Relaxed point defects in SrGeP2O8 (C2/c)

Each is one defect in a periodic cell, named by the atoms that it adds and removes. Nearby atoms may have rearranged, and its site needn't be the most stable one. Unless it was free, the lattice is the bulk crystal's, which may come from another functional.

Ti in place of one Sr atom (Ge10O80P20Sr9Ti, charge -2), loosely relaxed in r2SCAN:
120
Lattice="-8.1205 7.615 0.0129 4.7595 7.615 7.1341 3.3609 10.1534 -7.147" pbc="T T T"
Ge -1.019 14.147 -6.876
O -2.776 14.44 -6.068
O 1.305 12.529 -5.898
P -3.337 19.173 -5.405
P 0.485 11.292 -5.307
P -3.868 13.809 -5.229
O -4.088 17.901 -5.222
Sr 2.3 8.625 -5.108
O -0.988 11.651 -5.078
O -0.588 15.913 -5.058
O -3.455 12.377 -4.751
O 4.666 12.45 -4.154
O 1.223 10.855 -4.088
O -4.211 14.656 -4.037
Ge -2.286 11.481 -3.654
Ge -2.36 16.38 -3.682
Ge 5.637 13.933 -3.615
O -1.305 7.769 -2.907
O -1.295 12.88 -2.889
O -1.272 17.982 -2.929
O -5.906 11.259 -2.78
O -1.192 10.278 -2.707
O 2 13.82 -2.737
O 2.047 8.701 -2.599
O -1.285 20.483 -2.599
O -1.094 15.329 -2.379
O -3.428 11.561 -2.181
O 4.511 14.086 -2.188
O -3.556 16.62 -2.096
P -1.476 8.962 -1.921
Sr 0.842 16.849 -1.868
P -1.516 19.094 -1.919
Sr 0.875 6.623 -1.796
P -1.46 13.973 -1.783
P -4.859 11.445 -1.705
Sr 0.817 11.588 -1.713
P 3.069 13.997 -1.707
P 3.204 19.129 -1.655
P 3.167 8.901 -1.612
O 5.14 16.539 -1.502
O -2.908 8.993 -1.429
O -2.933 14.025 -1.389
O -2.962 19.114 -1.44
Sr 0.699 21.542 -1.43
O -0.422 8.859 -0.856
O 2.828 10.239 -0.855
O -5.218 12.758 -0.931
O 2.824 15.308 -0.898
O -0.484 3.89 -0.817
O -5.141 7.659 -0.81
O 2.961 17.834 -0.814
O -0.463 18.981 -0.833
O -0.521 23.762 -0.819
O -4.997 10.256 -0.72
O 2.955 12.803 -0.703
O -0.513 13.607 -0.661
O 2.837 20.297 -0.742
O 3.012 7.733 -0.585
Ge 4.05 16.515 -0.056
Ge 4.032 11.412 -0.02
Ge -4.059 13.923 0.033
Ge -3.969 8.821 0.074
O 0.722 2.271 0.632
O 0.568 6.688 0.724
O -2.734 7.444 0.665
O -3.013 12.496 0.729
O 5.105 15.107 0.683
O 0.562 16.729 0.739
O -3.037 17.59 0.664
O 5.297 17.799 0.742
O 0.441 11.332 0.89
O 5.171 12.578 0.945
Ti -0.695 3.625 1.034
O -2.879 15.085 1.011
O -0.288 21.192 0.973
O -2.872 10.011 1.057
O -1.721 5.128 1.165
O -5.208 8.763 1.448
O 2.962 6.207 1.494
O 2.958 11.339 1.494
O 3.041 16.539 1.468
P 4.858 13.921 1.663
P -3.189 16.445 1.695
Sr -0.847 18.772 1.703
P -2.617 6.316 1.754
P 1.486 6.311 1.848
Sr -0.695 8.841 1.765
P -3.233 11.36 1.77
Sr -0.874 13.633 1.815
P 1.557 16.506 1.843
P 1.516 11.33 1.945
O 3.366 13.915 1.983
O -4.714 11.287 2.093
O 3.495 8.776 2.177
O 1.044 4.87 2.371
O 1.218 15.146 2.52
O -2.132 16.685 2.736
O 1.298 10.041 2.786
O -1.793 6.869 2.884
O -2.257 11.578 2.893
O 1.269 12.567 2.852
O 5.748 14.089 2.85
O 1.405 17.605 2.914
O 1.357 7.38 2.976
Ge 2.367 13.996 3.506
Ge 2.432 8.827 3.682
O -4.807 12.858 4.125
O -1.163 14.365 4.198
O -1.106 8.974 4.33
O 3.583 10.243 4.346
O 3.585 12.786 4.362
O 3.616 7.684 4.601
O 1.286 14.097 4.962
O 1.337 8.969 5.144
P 3.24 6.297 5.239
P 3.198 11.511 5.159
Sr -2.291 16.654 5.183
P -0.201 14.089 5.323
O 1.815 11.514 5.629
O -0.549 12.781 6.006

Ti in place of one Sr atom (Ge10O80P20Sr9Ti, charge -4), loosely relaxed in r2SCAN:
120
Lattice="-8.1205 7.615 0.0129 4.7595 7.615 7.1341 3.3609 10.1534 -7.147" pbc="T T T"
O 0.507 12.646 -6.452
Ti 2.531 13.059 -5.836
O -1.763 13.932 -5.657
P -3.535 18.973 -5.509
P 0.297 11.458 -5.443
Sr 2.499 8.52 -5.295
P -3.242 13.887 -5.299
O -1.57 16.52 -5.29
O -1.099 11.446 -4.918
O 4.039 12.559 -4.713
O -3.748 17.679 -4.713
O 1.459 11.785 -4.498
O -3.467 12.575 -4.5
O 0.769 16.881 -4.389
O -3.529 15.085 -4.349
Ge -2.478 16.575 -3.695
Ge -2.329 11.486 -3.48
O -1.521 18.051 -3.171
O -1.271 15.41 -2.854
O 2.029 9.089 -2.806
O -1.252 12.879 -2.836
O -1.216 7.792 -2.702
O -1.153 10.321 -2.576
O 2.126 18.966 -2.569
O 1.988 13.951 -2.428
O 4.544 14.179 -2.272
O -3.589 16.682 -2.259
O -0.666 20.171 -2.243
O -3.51 11.575 -2.096
P -1.52 14.154 -1.956
Sr 1.067 16.495 -1.962
P -5.03 11.509 -1.866
P -1.371 18.904 -1.87
P -1.504 9.018 -1.782
P 3.1 9.106 -1.733
Sr 0.902 11.847 -1.699
P 3.239 14.08 -1.594
P 3.252 19.074 -1.575
O -3 9.057 -1.528
O -2.966 14.135 -1.547
Sr 0.816 6.8 -1.435
O -2.801 19.227 -1.392
O 5.333 16.586 -1.323
O -5.527 12.785 -1.25
O -5.289 7.773 -1.056
O 2.957 10.456 -0.974
O -0.421 14.163 -0.931
O -0.563 18.118 -0.858
O 2.898 7.964 -0.753
O -5.231 10.352 -0.811
O 2.931 20.413 -0.801
O 2.979 15.375 -0.731
O -0.571 8.944 -0.611
O -0.342 23.926 -0.564
O -0.634 3.596 -0.53
O 3.184 12.926 -0.547
O 3.086 17.922 -0.531
Ge -4.16 9.016 -0.081
Ge -4.084 3.92 -0.024
Ge 4.197 11.485 0.038
Ge -3.958 13.965 0.113
Ge 4.183 16.505 0.067
O 0.237 1.278 0.437
O -3.19 7.56 0.543
O -2.164 12.378 0.482
O 0.801 11.945 0.727
O -2.489 15.23 0.75
O -2.868 17.688 0.674
O 0.517 21.498 0.721
O 5.235 15.072 0.801
O 0.748 16.471 0.839
O -3.02 5.121 0.87
O -2.977 10.009 0.941
O 0.121 6.636 1.003
O 5.373 17.73 1.019
O 5.405 12.592 1.084
O -5.437 8.984 1.3
O 3.132 11.316 1.532
P -2.721 11.444 1.547
P -3.43 6.438 1.571
Sr -0.526 13.927 1.589
P -2.906 16.437 1.593
O 3.209 16.461 1.641
Sr -0.628 18.687 1.587
P 5.079 13.907 1.828
P 1.642 11.437 1.881
O -0.664 4.512 2.039
P 1.725 16.445 1.971
O 3.835 8.615 2.132
Sr -0.971 8.718 2.057
O -4.005 12.026 2.06
O 1.714 5.235 2.297
P 0.301 5.789 2.258
O 3.628 13.864 2.27
O 1.144 10.113 2.413
O -1.815 16.623 2.63
O -1.698 11.188 2.651
O 1.419 15.162 2.786
O 6.069 14.133 2.937
O 1.457 17.68 2.871
O 1.503 12.538 3.003
Ge -5.509 11.442 3.345
Ge 2.301 8.333 3.378
O -0.126 6.495 3.507
Ge 2.517 13.939 3.719
O -1.077 18.734 4.059
O -1.084 13.882 4.192
O 3.581 10.356 4.327
O -4.49 12.762 4.48
O 3.757 7.634 4.664
O 3.664 12.843 4.781
Sr -2.447 16.737 5.002
O 1.299 8.975 5.085
Sr -2.335 11.6 5.114
O 1.329 14.066 5.112
P 3.268 11.425 5.324
P 3.455 6.325 5.425
P -0.167 14.053 5.371
O 1.787 11.513 5.664
O -0.436 12.865 6.347

Ti in place of one Sr atom (Ge10O80P20Sr9Ti, charge -3, atomic moments summing to 0.9 μB), loosely relaxed in r2SCAN:
120
Lattice="-8.1205 7.615 0.0129 4.7595 7.615 7.1341 3.3609 10.1534 -7.147" pbc="T T T"
Ge -1.019 14.149 -6.862
O -2.831 14.433 -6.095
O 1.104 12.435 -5.978
P -3.35 19.169 -5.375
P 0.408 11.236 -5.32
P -3.905 13.81 -5.225
Sr 2.266 8.65 -5.095
O -1.083 11.545 -5.084
O -0.619 15.922 -5.149
O -4.035 17.878 -5.051
O -3.489 12.389 -4.724
O 4.701 12.506 -4.174
O 1.153 10.815 -4.092
O -4.238 14.676 -4.043
Ge -2.303 11.465 -3.652
Ge -2.378 16.377 -3.711
Ge 5.674 13.975 -3.599
O -1.339 7.779 -2.94
O -1.296 12.88 -2.918
O -1.281 17.986 -2.94
O -5.887 11.301 -2.788
O 2.033 13.771 -2.754
O -1.208 10.276 -2.676
O 2.025 8.681 -2.573
O -1.264 20.483 -2.599
O -1.043 15.316 -2.375
O -3.42 11.563 -2.166
O 4.545 14.062 -2.155
O -3.569 16.623 -2.123
P -1.503 8.945 -1.926
Sr 0.848 16.873 -1.898
P -1.511 19.096 -1.927
Sr 0.838 6.573 -1.757
P -1.432 13.963 -1.797
P -4.856 11.465 -1.697
Sr 0.832 11.579 -1.746
P 3.091 13.977 -1.72
P 3.217 19.129 -1.664
P 3.164 8.895 -1.613
O 5.15 16.537 -1.52
O -2.94 8.993 -1.447
O -2.905 14.036 -1.393
O -2.954 19.118 -1.438
Sr 0.679 21.582 -1.392
O -0.308 3.976 -0.957
O -0.457 8.797 -0.857
O 2.835 10.239 -0.861
O -5.194 12.776 -0.912
O 2.817 15.303 -0.938
O -5.157 7.664 -0.825
O 2.968 17.83 -0.828
O -0.457 18.976 -0.841
O 2.812 20.295 -0.768
O -5.012 10.273 -0.719
O 2.962 12.801 -0.692
O -0.497 13.561 -0.676
O -0.525 23.837 -0.724
O 3.041 7.74 -0.571
Ge 4.038 16.488 -0.076
Ge 4.037 11.41 -0.019
Ge -4.021 13.937 0.039
Ge -3.98 8.82 0.073
O 0.642 2.142 0.627
O -2.747 7.476 0.639
O 5.091 15.068 0.644
O -2.976 12.502 0.719
O 0.528 16.732 0.728
O -3.026 17.591 0.652
O 0.652 6.69 0.78
O 5.237 17.691 0.776
Ti -0.813 3.548 0.922
O 0.449 11.296 0.863
O -2.861 10.016 1.038
O 5.167 12.559 0.973
O -2.832 15.104 1.011
O -0.335 21.184 0.993
O -1.727 5.185 1.081
O -5.221 8.768 1.435
O 2.997 16.501 1.436
O 3.052 6.25 1.533
O 2.956 11.331 1.488
P -2.626 6.307 1.697
P 4.837 13.917 1.656
P -3.164 16.458 1.699
Sr -0.849 18.77 1.699
Sr -0.683 8.811 1.764
P -3.195 11.363 1.761
Sr -0.868 13.624 1.803
P 1.526 16.499 1.827
P 1.577 6.348 1.911
P 1.512 11.322 1.93
O 3.338 13.922 1.944
O -4.666 11.313 2.113
O 3.528 8.788 2.188
O 1.182 4.974 2.528
O 1.18 15.14 2.502
O -2.109 16.719 2.737
O 1.304 10.055 2.797
O 1.247 12.57 2.815
O -1.854 6.876 2.863
O -2.198 11.57 2.867
O 5.707 14.12 2.853
O 1.381 17.595 2.905
O 1.417 7.453 2.998
Ge 2.347 13.996 3.475
Ge 2.461 8.865 3.705
O -4.696 12.841 4.225
O -1.181 14.377 4.182
O -1.067 8.945 4.3
O 3.606 10.26 4.317
O 3.573 12.804 4.277
O 3.64 7.705 4.633
O 1.267 14.095 4.935
P 3.286 11.546 5.148
O 1.358 8.999 5.169
Sr -2.3 16.709 5.204
P 3.269 6.326 5.289
P -0.218 14.096 5.305
O 1.928 11.539 5.696
O -0.558 12.785 5.985

Ti in place of one Sr atom (Ge10O80P20Sr9Ti, charge -1, atomic moments summing to 0.9 μB), loosely relaxed in r2SCAN:
120
Lattice="-8.1205 7.615 0.0129 4.7595 7.615 7.1341 3.3609 10.1534 -7.147" pbc="T T T"
Ge -0.551 13.963 -6.91
O 0.632 12.708 -6.026
P -3.482 18.812 -5.564
Sr 2.482 8.781 -5.462
O -1.697 13.988 -5.493
P 0.197 11.318 -5.4
O 3.8 12.473 -5.251
P -3.209 13.995 -5.28
O -1.3 11.424 -5.118
O -1.264 16.544 -5.054
O -3.556 12.721 -4.445
O -3.515 15.249 -4.406
O 1.11 11.025 -4.254
O -3.578 17.865 -4.335
O 1.17 16.865 -4.191
Ge -2.432 11.428 -3.669
Ge -2.396 16.56 -3.599
Ge -2.385 21.303 -3.589
O 2.368 13.917 -3.073
O -1.343 10.113 -2.92
O 2.192 8.661 -2.81
O -6.043 11.452 -2.771
O -1.312 12.706 -2.819
O -1.265 15.238 -2.782
O -1.26 17.827 -2.814
O -1.151 7.645 -2.614
O -0.975 20.288 -2.413
O -3.528 11.431 -2.185
O -3.456 16.532 -2.104
Sr 1.002 6.48 -1.903
P -1.512 8.979 -1.879
P -1.527 13.965 -1.928
O 4.68 14.008 -1.86
P 3.196 13.974 -1.785
P -1.44 18.978 -1.773
P 3.203 8.865 -1.717
P -4.969 11.449 -1.714
Sr 0.711 11.423 -1.73
Sr 0.705 16.537 -1.662
O 5.058 16.515 -1.58
P 3.206 19.16 -1.622
O -2.972 8.908 -1.488
O -2.973 14.011 -1.475
O -2.948 19.053 -1.503
O 2.866 10.185 -0.959
O -5.135 7.644 -0.884
O -5.186 12.724 -0.859
O 2.806 12.714 -0.909
O -0.459 13.911 -0.861
O 2.765 15.239 -0.947
O 2.851 17.816 -0.909
O -0.503 9.237 -0.801
O -5.191 10.195 -0.833
O -0.624 23.728 -0.839
O 3.023 7.702 -0.712
O -0.555 18.631 -0.598
O 3.085 20.292 -0.571
O -0.481 3.77 -0.451
Ge 4.002 11.448 -0.116
Ge 3.968 16.499 -0.122
Ge -4.071 8.911 0.011
Ge -4.054 13.946 0.051
O -7.546 8.026 0.421
O 0.531 7.005 0.544
O -2.84 12.655 0.673
O -3.031 17.692 0.713
O 5.126 17.826 0.658
O 0.633 21.631 0.674
O -2.948 7.563 0.754
O -2.853 10.106 0.789
O 5.14 12.692 0.752
O 5.09 15.224 0.75
O 0.483 11.538 0.905
O -2.911 15.17 0.949
O 0.414 16.194 0.863
O -2.706 5.054 1.169
O 2.844 6.281 1.431
O -5.349 8.95 1.386
O 2.982 11.416 1.421
O 2.913 16.465 1.395
P -3.098 11.424 1.61
P 4.951 13.958 1.624
P 1.342 6.471 1.702
Sr -0.725 13.839 1.736
P -3.18 16.51 1.695
Ti -0.721 3.777 1.782
P -3.124 6.442 1.816
Sr -0.814 8.928 1.828
Sr -0.953 19.008 1.839
P 1.48 16.41 1.898
O -4.521 11.425 1.994
P 1.563 11.431 1.951
O 0.682 5.164 2.202
O 3.51 8.869 2.192
O 3.555 13.929 2.219
O 6.082 13.962 2.623
O 1.184 17.755 2.63
O -2.019 11.483 2.666
O -2.108 16.649 2.749
O 1.326 10.138 2.776
O 1.256 7.53 2.866
O 1.393 12.64 2.913
O 1.36 15.246 2.919
Ge 2.402 8.828 3.653
Ge 2.499 13.948 3.714
O -4.752 12.756 4.129
O -1.154 9.255 4.436
O -1.066 13.78 4.425
O 3.542 7.602 4.506
O 3.575 10.181 4.558
O 3.649 12.679 4.613
O 1.309 8.943 5.109
P 3.168 6.218 5.178
O 1.412 13.93 5.17
Sr -2.427 16.448 5.227
Sr -2.418 11.608 5.271
P 3.35 11.411 5.478
P -0.058 13.92 5.545
O 1.88 11.445 5.865
O -0.26 12.759 6.551

Ti in place of one Sr atom (Ge10O80P20Sr9Ti, charge +1, atomic moments summing to 0.9 μB), loosely relaxed in r2SCAN:
120
Lattice="-8.1205 7.615 0.0129 4.7595 7.615 7.1341 3.3609 10.1534 -7.147" pbc="T T T"
O 0.657 12.662 -6.17
O 3.526 11.657 -6.12
O -1.681 13.917 -5.583
Sr 2.518 8.491 -5.376
P 0.266 11.343 -5.409
P -3.167 13.923 -5.266
P -3.366 18.994 -5.203
O -1.184 11.365 -5.027
O -1.307 16.484 -5.034
Ti 2.502 12.932 -4.883
O -3.501 12.574 -4.56
O -3.612 17.65 -4.501
O 1.316 11.396 -4.266
O 1.132 16.854 -4.299
O 4.575 12.568 -4.215
O -3.425 15.073 -4.247
Ge -2.37 11.431 -3.593
Ge -2.374 16.479 -3.553
O 2.326 13.765 -3.086
O -1.293 7.739 -2.875
O -1.288 12.821 -2.879
O -1.349 17.932 -2.9
O 2.16 8.692 -2.819
O -5.931 11.341 -2.846
O -1.216 10.243 -2.703
O -1.243 20.427 -2.681
O -1.18 15.337 -2.614
O -3.463 11.509 -2.129
O 4.673 14.049 -2.115
O -3.486 16.569 -2.106
P -1.516 8.933 -1.909
P -1.487 13.995 -1.87
P -1.555 19.114 -1.911
Sr 0.826 6.548 -1.763
P 3.196 13.983 -1.813
Sr 0.803 16.893 -1.78
P 3.169 8.891 -1.723
P -4.929 11.484 -1.734
Sr 0.681 11.509 -1.587
P 3.255 19.147 -1.629
O -2.974 8.967 -1.503
O -2.946 14.035 -1.458
O 5.173 16.572 -1.501
O -3.02 19.123 -1.515
O 2.816 15.314 -1.12
O -5.26 7.719 -0.99
O 2.841 10.234 -0.992
O -5.232 12.798 -0.961
O -0.308 3.694 -0.877
O 2.902 12.812 -0.85
O -0.486 8.864 -0.811
O -5.148 10.292 -0.757
O -0.462 13.805 -0.782
O -0.535 18.976 -0.809
O -0.475 23.978 -0.771
O 2.988 7.745 -0.695
O 2.995 17.886 -0.743
O 3.06 20.396 -0.73
Ge -4.1 8.889 -0.054
Ge 4.007 11.4 -0.065
Ge 4.044 16.486 -0.076
Ge -4.073 13.955 0
Ge -3.917 3.897 0.118
O 5.08 15.084 0.627
O -3.032 17.625 0.647
O -3.051 7.51 0.661
O -3.015 12.541 0.685
O 0.609 21.707 0.743
O 0.481 6.584 0.781
O 0.464 16.618 0.76
O -2.956 10.03 0.92
O 0.38 11.5 0.868
O 5.162 12.582 0.85
O -2.895 15.117 0.935
O 5.276 17.694 0.886
O -2.805 5.049 1.064
O -5.368 8.85 1.332
O 2.893 11.36 1.387
O 2.955 16.41 1.385
O 2.942 6.257 1.453
P 4.891 13.901 1.629
P -3.19 6.393 1.736
P -3.233 11.364 1.674
P -3.2 16.458 1.663
Sr -0.846 8.682 1.801
Sr -0.869 13.699 1.805
P 1.499 16.455 1.839
Sr -0.861 18.806 1.75
P 1.477 6.32 1.871
P 1.467 11.367 1.906
O 3.47 8.809 2.092
O -4.702 11.324 2.073
O 3.441 13.883 2.068
O 1.16 4.966 2.592
O 1.207 15.137 2.617
O 1.212 10.036 2.661
O 5.942 14.037 2.696
O -2.161 16.639 2.742
O -2.215 11.5 2.77
O 1.336 17.646 2.825
O 1.324 7.46 2.93
O 1.306 12.544 2.901
Ge 2.379 3.886 3.543
Ge 2.398 8.875 3.578
Ge 2.38 13.958 3.563
O 3.458 10.308 4.226
O -4.641 12.854 4.242
O -1.175 13.744 4.372
O 3.593 7.733 4.522
O -1.175 9.007 4.456
O 3.57 12.805 4.481
O 1.3 14.038 5.034
O 1.342 8.974 5.078
P 3.287 6.393 5.256
P 3.346 11.47 5.259
Sr -2.44 11.578 5.333
Sr -2.495 16.817 5.261
P -0.156 13.973 5.457
O 1.918 11.493 5.788
O -0.294 12.836 6.503

Ti in place of one Sr atom (Ge10O80P20Sr9Ti, charge +2), loosely relaxed in HSE06:
120
Lattice="-8.1205 7.615 0.0129 4.7595 7.615 7.1341 3.3609 10.1534 -7.147" pbc="T T T"
Ge -0.677 14.069 -7.034
O 0.61 12.644 -6.275
O -1.709 13.899 -5.565
P 0.301 11.322 -5.494
Sr 2.511 8.452 -5.407
Ti 2.506 12.987 -5.378
P -3.391 18.974 -5.288
P -3.194 13.9 -5.243
O -1.338 16.493 -5.049
O -1.076 11.359 -4.937
O 1.527 11.511 -4.529
O -3.479 12.571 -4.502
O 4.406 12.652 -4.49
O -3.641 17.681 -4.528
O -3.454 15.086 -4.279
O 1.106 16.81 -4.281
Ge -2.354 11.412 -3.563
Ge -2.383 16.468 -3.569
O 2.368 13.811 -3.431
O -1.356 17.888 -2.888
O 2.151 8.674 -2.847
O -5.955 11.356 -2.803
O -1.278 12.777 -2.816
O -1.317 20.386 -2.833
O -1.247 7.692 -2.747
O -1.218 10.204 -2.693
O -1.201 15.304 -2.641
O 4.632 14.007 -2.269
O -3.476 11.479 -2.122
P 3.13 13.962 -2.079
O -3.505 16.578 -2.149
P -1.586 19.123 -1.981
P -1.486 13.987 -1.862
Sr 0.908 6.605 -1.762
P -1.501 8.934 -1.845
P 3.16 8.887 -1.757
Sr 0.766 16.85 -1.78
P -4.933 11.475 -1.708
O -3.048 19.124 -1.585
P 3.243 19.12 -1.621
O -2.962 8.947 -1.467
O -2.943 14.033 -1.452
O 5.171 16.514 -1.519
Sr 0.591 11.476 -1.414
O 2.774 15.273 -1.32
O 2.811 12.777 -1.13
O 2.812 10.218 -1.027
O -5.23 7.697 -0.903
O -5.209 12.777 -0.91
O -0.561 19.07 -0.878
O -5.155 10.256 -0.77
O -0.472 13.829 -0.763
O 2.974 17.835 -0.775
O -0.494 23.863 -0.764
O 3.005 7.746 -0.728
O -0.478 8.945 -0.748
O 3.001 20.342 -0.704
O -0.71 3.68 -0.161
Ge 3.964 11.422 -0.163
Ge 3.994 16.407 -0.152
Ge -4.075 8.906 -0.014
Ge -4.046 13.977 0.006
O 5.02 15.062 0.635
O -3.072 17.671 0.606
O -3.037 7.541 0.719
O -2.973 12.588 0.714
O 0.559 6.719 0.782
O 5.092 12.594 0.766
O 0.458 16.536 0.788
O 5.267 17.66 0.844
O 0.584 21.621 0.766
O 0.173 1.411 0.853
O -2.945 10.073 0.929
O -2.902 15.179 0.932
O -2.886 5.055 1.04
O 0.327 11.493 1.051
O -5.36 8.868 1.348
O 2.839 11.436 1.283
O 2.944 16.343 1.324
O 3.005 6.368 1.467
P 4.906 13.867 1.62
P -3.15 16.531 1.642
P -3.212 6.391 1.749
P -3.228 11.404 1.679
Sr -0.839 18.889 1.72
Sr -0.847 13.782 1.82
P 1.513 16.425 1.849
P 1.539 6.425 1.872
Sr -0.825 8.703 1.858
O -4.718 11.376 2
P 1.504 11.401 1.991
O 3.598 8.947 2.27
O 3.539 13.818 2.262
O 1.207 5.066 2.538
O 6.045 13.959 2.595
O -2.025 16.712 2.631
O 1.28 15.149 2.704
O 1.357 10.099 2.801
O -2.266 11.528 2.816
O 1.383 17.666 2.769
O 1.398 7.537 2.95
O 1.398 12.576 2.985
Ge 2.361 3.936 3.45
Ge 2.469 8.889 3.708
Ge 2.426 13.955 3.693
O -4.639 12.828 4.226
O -1.143 8.999 4.431
O -1.178 13.888 4.365
O 3.625 7.686 4.582
O 3.606 10.243 4.685
O 3.658 12.74 4.864
O 1.347 8.949 5.144
O 1.296 14.009 5.11
Sr -2.309 16.618 5.062
P 3.286 6.33 5.265
Sr -2.514 11.491 5.343
P -0.175 13.987 5.479
P 3.29 11.44 5.618
O 1.786 11.477 5.804
O -0.407 12.802 6.451

Ti in place of one Sr atom (Ge10O80P20Sr9Ti, charge +1, atomic moments summing to 0.9 μB), relaxed in HSE06:
120
Lattice="-8.1205 7.615 0.0129 4.7595 7.615 7.1341 3.3609 10.1534 -7.147" pbc="T T T"
O 0.659 12.664 -6.159
O 3.53 11.665 -6.109
O -1.68 13.916 -5.594
Sr 2.523 8.477 -5.378
P 0.266 11.345 -5.413
P -3.161 13.921 -5.271
P -3.363 18.992 -5.201
O -1.173 11.364 -5.009
O -1.304 16.482 -5.02
Ti 2.503 12.937 -4.889
O -3.49 12.577 -4.564
O -3.605 17.648 -4.509
O 1.319 11.406 -4.277
O -3.417 15.071 -4.258
O 1.128 16.855 -4.304
O 4.57 12.566 -4.221
Ge -2.369 11.431 -3.591
Ge -2.374 16.476 -3.551
O 2.331 13.756 -3.092
O -1.301 7.74 -2.867
O -1.291 12.82 -2.865
O -1.354 17.93 -2.889
O 2.164 8.689 -2.819
O -5.926 11.346 -2.847
O -1.225 10.241 -2.69
O -1.253 20.426 -2.674
O -1.187 15.335 -2.603
O -3.468 11.511 -2.139
O 4.665 14.049 -2.128
O -3.492 16.569 -2.119
P -1.517 8.93 -1.903
P -1.485 13.995 -1.864
P -1.556 19.114 -1.908
Sr 0.819 6.551 -1.755
P 3.192 13.981 -1.82
Sr 0.805 16.895 -1.783
P 3.17 8.889 -1.727
P -4.928 11.487 -1.736
Sr 0.676 11.509 -1.577
P 3.256 19.149 -1.632
O -2.971 8.965 -1.492
O 5.177 16.569 -1.489
O -3.016 19.122 -1.505
O -2.937 14.034 -1.44
O 2.816 15.31 -1.133
O -5.257 7.715 -0.99
O 2.845 10.229 -0.998
O -5.223 12.798 -0.965
O -0.307 3.696 -0.883
O 2.904 12.808 -0.865
O -0.492 8.86 -0.806
O -5.144 10.292 -0.77
O -0.465 13.805 -0.777
O 3.006 17.883 -0.757
O -0.54 18.975 -0.81
O -0.48 23.978 -0.767
O 2.996 7.745 -0.703
O 3.074 20.393 -0.733
Ge -4.102 8.891 -0.056
Ge 4.005 11.398 -0.068
Ge 4.043 16.482 -0.08
Ge -4.072 13.957 0.002
Ge -3.913 3.899 0.118
O 5.072 15.082 0.631
O -3.063 7.514 0.671
O -3.024 12.542 0.697
O -3.04 17.626 0.656
O 0.618 21.703 0.741
O 0.489 6.585 0.788
O 0.469 16.621 0.755
O -2.967 10.035 0.924
O 0.383 11.498 0.869
O 5.153 12.583 0.852
O -2.899 15.121 0.941
O 5.269 17.695 0.891
O -2.813 5.058 1.063
O -5.375 8.854 1.321
O 2.941 6.261 1.444
O 2.883 11.361 1.369
O 2.948 16.409 1.366
P 4.887 13.899 1.628
P -3.195 6.394 1.737
P -3.236 11.364 1.679
P -3.2 16.46 1.666
Sr -0.845 8.672 1.801
Sr -0.873 13.695 1.81
P 1.5 16.456 1.833
Sr -0.857 18.794 1.752
P 1.484 6.321 1.874
P 1.468 11.367 1.904
O 3.477 8.808 2.106
O -4.698 11.323 2.088
O 3.445 13.881 2.079
O 1.174 4.973 2.594
O 1.215 15.139 2.605
O 1.22 10.038 2.656
O 5.939 14.038 2.688
O -2.163 16.643 2.74
O -2.221 11.5 2.773
O 1.346 17.647 2.811
O 1.331 7.461 2.924
O 1.308 12.547 2.888
Ge 2.378 3.889 3.545
Ge 2.399 8.874 3.58
Ge 2.379 13.96 3.562
O 3.453 10.306 4.236
O -4.647 12.854 4.255
O -1.172 13.738 4.376
O 3.586 7.731 4.533
O -1.173 9.013 4.458
O 3.558 12.802 4.485
O 1.292 14.04 5.02
O 1.335 8.975 5.064
Sr -2.497 16.83 5.25
P 3.286 6.393 5.263
P 3.346 11.471 5.261
Sr -2.441 11.587 5.331
P -0.156 13.974 5.456
O 1.926 11.492 5.8
O -0.284 12.835 6.495
